Relaxed structures from a DFT study of CH3CH(CH3)C(CH3)CH3 adsorbed on Ru/Si-terminated CsCl-type RuSi(110)

They can include metastable forms and reference structures, such as a clean host or a free molecule. Learned potentials proposed many of the starting structures, and made any amorphous part.

A slab (C6H13Ru32Si32), relaxed in rev-vdW-DF2 with the first 32 atoms held:
83
Lattice="10.1525 0 0 -3.3842 9.5719 0 0 0 25" pbc="T T F"
Ru 0.846 1.196 6
Si 3.384 1.196 6
Ru 5.922 1.196 6
Si 8.46 1.196 6
Si 0 3.59 6
Ru 2.538 3.59 6
Si 5.076 3.59 6
Ru 7.614 3.59 6
Ru -0.846 5.982 6
Si 1.692 5.982 6
Ru 4.23 5.982 6
Si 6.768 5.982 6
Si -1.692 8.375 6
Ru 0.846 8.375 6
Si 3.384 8.375 6
Ru 5.922 8.375 6
Si 0 0 8.072
Ru 2.538 0 8.072
Si 5.076 0 8.072
Ru 7.614 0 8.072
Ru -0.846 2.393 8.072
Si 1.692 2.393 8.072
Ru 4.23 2.393 8.072
Si 6.768 2.393 8.072
Si -1.692 4.786 8.072
Ru 0.846 4.786 8.072
Si 3.384 4.786 8.072
Ru 5.922 4.786 8.072
Ru -2.538 7.179 8.072
Si 0 7.179 8.072
Ru 2.538 7.179 8.072
Si 5.076 7.179 8.072
Ru 0.861 1.189 10.102
Ru 5.932 1.225 10.057
Ru 2.549 3.579 10.101
Ru 7.619 3.596 10.094
Ru -0.851 5.976 10.094
Ru 4.229 5.984 10.086
Ru 0.822 8.357 10.056
Ru 5.921 8.377 10.086
Si 3.418 1.173 10.21
Si 8.458 1.196 10.176
Si -0.011 3.597 10.184
Si 5.079 3.587 10.186
Si 1.691 5.985 10.176
Si 6.773 5.979 10.175
Si -1.689 8.373 10.186
Si 3.352 8.398 10.198
Ru 7.593 0.006 12.123
Ru 9.301 2.385 12.125
Ru 0.852 4.793 12.126
Ru 5.92 4.792 12.124
Ru 2.525 7.197 12.123
Ru 7.609 7.178 12.123
Si 1.667 2.41 12.178
Ru 4.251 2.372 12.164
Si 6.749 2.356 12.241
Si 0.028 7.207 12.24
Si 5.083 7.175 12.226
Ru -0.817 9.559 12.165
Si -1.689 4.783 12.277
Si 3.387 4.812 12.258
Si 6.745 9.561 12.255
Si 5.08 0.005 12.939
H 2.334 0.275 14.261
H 3.901 2.467 14.285
H 2.589 7.52 14.955
C 1.75 9.543 14.95
H 3.94 9.544 14.959
H 6.635 1.599 15.075
H 0.823 7.531 15.085
C 2.59 0.177 15.351
C 6.488 0.554 15.384
C 3.997 2.249 15.382
C 1.733 8.068 15.386
C 3.978 0.744 15.63
H -0.898 8.687 15.606
H 4.919 2.739 15.72
H 1.807 0.745 15.877
H 3.137 2.749 15.853
H 6.578 0.508 16.486
H 1.82 8.005 16.488
H 4.154 0.606 16.721

A slab (C6H13Ru32Si32), relaxed in rev-vdW-DF2 with the first 32 atoms held:
83
Lattice="10.1525 0 0 -3.3842 9.5719 0 0 0 25" pbc="T T F"
Ru 0.846 1.196 6
Si 3.384 1.196 6
Ru 5.922 1.196 6
Si 8.46 1.196 6
Si 0 3.59 6
Ru 2.538 3.59 6
Si 5.076 3.59 6
Ru 7.614 3.59 6
Ru -0.846 5.982 6
Si 1.692 5.982 6
Ru 4.23 5.982 6
Si 6.768 5.982 6
Si -1.692 8.375 6
Ru 0.846 8.375 6
Si 3.384 8.375 6
Ru 5.922 8.375 6
Si 0 0 8.072
Ru 2.538 0 8.072
Si 5.076 0 8.072
Ru 7.614 0 8.072
Ru -0.846 2.393 8.072
Si 1.692 2.393 8.072
Ru 4.23 2.393 8.072
Si 6.768 2.393 8.072
Si -1.692 4.786 8.072
Ru 0.846 4.786 8.072
Si 3.384 4.786 8.072
Ru 5.922 4.786 8.072
Ru -2.538 7.179 8.072
Si 0 7.179 8.072
Ru 2.538 7.179 8.072
Si 5.076 7.179 8.072
Ru 7.597 3.563 10.047
Ru 0.851 1.196 10.089
Ru 5.916 1.186 10.09
Ru 2.521 3.598 10.101
Ru -0.821 6.001 10.055
Ru 4.232 5.979 10.088
Ru 0.848 8.382 10.095
Ru 5.918 8.374 10.085
Si 3.393 1.19 10.185
Si 8.46 1.197 10.177
Si -0.035 3.61 10.207
Si 5.08 3.589 10.176
Si 1.688 5.984 10.187
Si 6.801 5.962 10.2
Si -1.693 8.374 10.18
Si 3.379 8.38 10.181
Ru 7.616 0.007 12.126
Ru 4.235 2.405 12.122
Ru 9.295 2.394 12.131
Ru 5.951 4.783 12.126
Ru -2.532 7.167 12.127
Ru 2.543 7.177 12.125
Ru -0.846 9.564 12.132
Si 1.706 2.373 12.201
Ru 0.81 4.798 12.162
Si 3.407 4.796 12.249
Si -0.041 7.14 12.243
Si 5.067 7.19 12.232
Si 5.078 0.006 12.267
Si 6.81 2.447 12.256
Si 6.766 9.566 12.276
Si -1.69 4.788 12.957
H 0.978 4.801 14.277
H -0.653 2.853 14.803
H 6.259 4.793 14.878
C 8.451 4.731 14.95
H 6.917 3.156 15.111
H -2.36 6.802 15.149
H -0.595 6.634 15.166
C 0.818 4.336 15.288
H 1.591 3.562 15.405
C -0.586 3.763 15.442
C 7.065 4.217 15.367
C -1.532 6.157 15.489
H 1.018 5.147 16.005
H 6.925 4.327 16.457
H -1.55 6.158 16.595
C -0.763 3.296 16.896
H 8.468 2.714 17.033
H 0.082 2.654 17.186
H -0.787 4.148 17.594

A slab (C6H13Ru32Si32), relaxed in rev-vdW-DF2 with the first 32 atoms held:
83
Lattice="10.1525 0 0 -3.3842 9.5719 0 0 0 25" pbc="T T F"
Ru 0.846 1.196 6
Si 3.384 1.196 6
Ru 5.922 1.196 6
Si 8.46 1.196 6
Si 0 3.59 6
Ru 2.538 3.59 6
Si 5.076 3.59 6
Ru 7.614 3.59 6
Ru -0.846 5.982 6
Si 1.692 5.982 6
Ru 4.23 5.982 6
Si 6.768 5.982 6
Si -1.692 8.375 6
Ru 0.846 8.375 6
Si 3.384 8.375 6
Ru 5.922 8.375 6
Si 0 0 8.072
Ru 2.538 0 8.072
Si 5.076 0 8.072
Ru 7.614 0 8.072
Ru -0.846 2.393 8.072
Si 1.692 2.393 8.072
Ru 4.23 2.393 8.072
Si 6.768 2.393 8.072
Si -1.692 4.786 8.072
Ru 0.846 4.786 8.072
Si 3.384 4.786 8.072
Ru 5.922 4.786 8.072
Ru -2.538 7.179 8.072
Si 0 7.179 8.072
Ru 2.538 7.179 8.072
Si 5.076 7.179 8.072
Ru 0.838 1.204 10.101
Ru 5.92 1.196 10.084
Ru 2.507 3.609 10.113
Ru 7.625 3.585 10.098
Ru -0.818 5.959 10.114
Ru 4.223 5.981 10.097
Ru 0.848 8.367 10.096
Ru 5.921 8.374 10.084
Si 3.384 1.192 10.181
Si 8.46 1.196 10.177
Si 0 3.587 10.216
Si 5.083 3.592 10.18
Si 1.695 5.986 10.221
Si 6.763 5.983 10.182
Si -1.693 8.382 10.18
Si 3.387 8.379 10.176
Ru 7.617 0.008 12.117
Ru 4.234 2.393 12.113
Ru 5.929 4.784 12.13
Ru 2.562 7.204 12.139
Ru 7.606 7.188 12.116
Ru -0.843 9.57 12.13
Si 1.704 2.393 12.235
Ru 9.305 2.388 12.151
Si -1.687 4.807 12.228
Si 3.398 4.781 12.223
Si -0.024 7.174 12.22
Si 5.08 0.017 12.265
Si 6.755 2.39 12.26
Ru 0.858 4.796 12.295
Si 5.088 7.184 12.276
Si -3.38 9.561 12.268
H -0.64 2.636 14.257
H 2.279 6.655 14.447
C 0.952 4.901 14.63
H -1.199 5.159 14.726
H 0.585 7.072 14.842
H 1.861 2.899 14.919
H 3.029 4.228 14.85
C 1.378 6.327 15.011
C 2.018 3.953 15.19
C -0.819 3.109 15.259
C -0.433 4.583 15.28
H 8.269 2.967 15.495
H -0.222 2.514 15.968
H 1.664 6.38 16.08
H 2.031 4.013 16.297
C -0.55 5.06 16.747
H -0.469 6.151 16.834
H -1.534 4.768 17.145
H 0.214 4.602 17.393

A slab (C6H13Ru32Si32), relaxed in rev-vdW-DF2 with the first 32 atoms held:
83
Lattice="10.1525 0 0 -3.3842 9.5719 0 0 0 25" pbc="T T F"
Ru 0.846 1.196 6
Si 3.384 1.196 6
Ru 5.922 1.196 6
Si 8.46 1.196 6
Si 0 3.59 6
Ru 2.538 3.59 6
Si 5.076 3.59 6
Ru 7.614 3.59 6
Ru -0.846 5.982 6
Si 1.692 5.982 6
Ru 4.23 5.982 6
Si 6.768 5.982 6
Si -1.692 8.375 6
Ru 0.846 8.375 6
Si 3.384 8.375 6
Ru 5.922 8.375 6
Si 0 0 8.072
Ru 2.538 0 8.072
Si 5.076 0 8.072
Ru 7.614 0 8.072
Ru -0.846 2.393 8.072
Si 1.692 2.393 8.072
Ru 4.23 2.393 8.072
Si 6.768 2.393 8.072
Si -1.692 4.786 8.072
Ru 0.846 4.786 8.072
Si 3.384 4.786 8.072
Ru 5.922 4.786 8.072
Ru -2.538 7.179 8.072
Si 0 7.179 8.072
Ru 2.538 7.179 8.072
Si 5.076 7.179 8.072
Ru 2.556 3.615 10.047
Ru 0.837 1.167 10.054
Ru 5.924 1.192 10.088
Ru 7.614 3.594 10.085
Ru -0.842 5.98 10.089
Ru 4.236 5.992 10.091
Ru 0.833 8.387 10.1
Ru 5.916 8.371 10.095
Si 3.353 1.222 10.205
Si 8.462 1.197 10.178
Si 0.032 3.566 10.201
Si 5.075 3.591 10.176
Si 1.694 5.979 10.178
Si 6.761 5.987 10.18
Si -1.695 8.378 10.186
Si 3.393 8.37 10.187
Ru 7.621 0.006 12.132
Ru -0.834 2.385 12.124
Ru 4.224 2.402 12.126
Ru 0.867 4.765 12.127
Ru 5.916 4.786 12.125
Ru -2.535 7.177 12.124
Ru 2.529 7.173 12.124
Si 0.023 0.05 12.246
Ru 2.521 0.03 12.16
Si 8.447 4.792 12.22
Si 1.716 9.565 12.205
Si 6.772 2.398 12.277
Si 3.35 4.734 12.259
Si 0 7.158 12.253
Si 5.073 7.178 12.269
Si 1.677 2.387 12.949
H -0.661 9.535 14.279
H 0.881 4.475 14.824
H 0.339 0.746 14.939
C 1.678 2.437 14.948
H 3.875 2.194 15.048
H -0.365 3.24 15.114
H 3.313 3.875 15.135
C -1.082 9.541 15.32
C 3.074 2.844 15.438
C 0.673 3.525 15.352
C 1.243 1.051 15.505
H -1.492 8.536 15.496
H 3.172 0.119 15.979
H 0.737 3.738 16.434
H 3.122 2.813 16.542
C 0.834 1.087 16.988
H -0.046 1.723 17.156
H 0.579 0.071 17.325
H 1.652 1.453 17.627

A slab (C6H13Ru32Si32), relaxed in rev-vdW-DF2 with the first 32 atoms held:
83
Lattice="10.1525 0 0 -3.3842 9.5719 0 0 0 25" pbc="T T F"
Ru 0.846 1.196 6
Si 3.384 1.196 6
Ru 5.922 1.196 6
Si 8.46 1.196 6
Si 0 3.59 6
Ru 2.538 3.59 6
Si 5.076 3.59 6
Ru 7.614 3.59 6
Ru -0.846 5.982 6
Si 1.692 5.982 6
Ru 4.23 5.982 6
Si 6.768 5.982 6
Si -1.692 8.375 6
Ru 0.846 8.375 6
Si 3.384 8.375 6
Ru 5.922 8.375 6
Si 0 0 8.072
Ru 2.538 0 8.072
Si 5.076 0 8.072
Ru 7.614 0 8.072
Ru -0.846 2.393 8.072
Si 1.692 2.393 8.072
Ru 4.23 2.393 8.072
Si 6.768 2.393 8.072
Si -1.692 4.786 8.072
Ru 0.846 4.786 8.072
Si 3.384 4.786 8.072
Ru 5.922 4.786 8.072
Ru -2.538 7.179 8.072
Si 0 7.179 8.072
Ru 2.538 7.179 8.072
Si 5.076 7.179 8.072
Ru 0.849 1.202 10.083
Ru 5.916 1.213 10.101
Ru 2.555 3.589 10.101
Ru 7.585 3.618 10.116
Ru -0.844 5.982 10.091
Ru 4.268 5.963 10.117
Ru 0.851 8.38 10.084
Ru 5.92 8.377 10.092
Si 3.371 1.179 10.177
Si 8.461 1.19 10.182
Si 0.006 3.591 10.179
Si 5.076 3.589 10.226
Si 1.686 5.981 10.182
Si 6.773 5.988 10.208
Si -1.696 8.37 10.169
Si 3.383 8.381 10.18
Ru -0.837 2.393 12.114
Ru 4.204 2.36 12.146
Ru 0.842 4.779 12.132
Ru -2.535 7.184 12.126
Ru 2.537 7.186 12.115
Ru -0.868 9.54 12.117
Ru 4.224 9.568 12.131
Si 6.799 2.382 12.21
Si -1.696 4.793 12.242
Si 3.361 4.807 12.212
Si 5.086 7.18 12.24
Si 10.139 0.006 12.288
Si 1.681 2.373 12.269
Ru 5.896 4.745 12.308
Si 0.011 7.169 12.288
Si 1.676 9.555 12.267
H 4.498 2.785 14.027
C 5.737 4.535 14.619
H 4.11 6.043 14.836
H 7.755 3.619 14.861
C 4.886 3.262 14.994
H 7.704 5.389 14.986
H 5.76 6.684 14.959
H 6.539 1.809 15.072
H 2.929 4.236 15.248
C 7.152 4.466 15.213
C 5.123 5.819 15.195
C 5.662 2.122 15.656
H 5.008 1.244 15.761
C 3.594 3.532 15.768
H 3.042 2.589 15.897
H 7.09 4.393 16.318
H 5.077 5.749 16.3
H 6.008 2.41 16.661
H 3.807 3.939 16.768
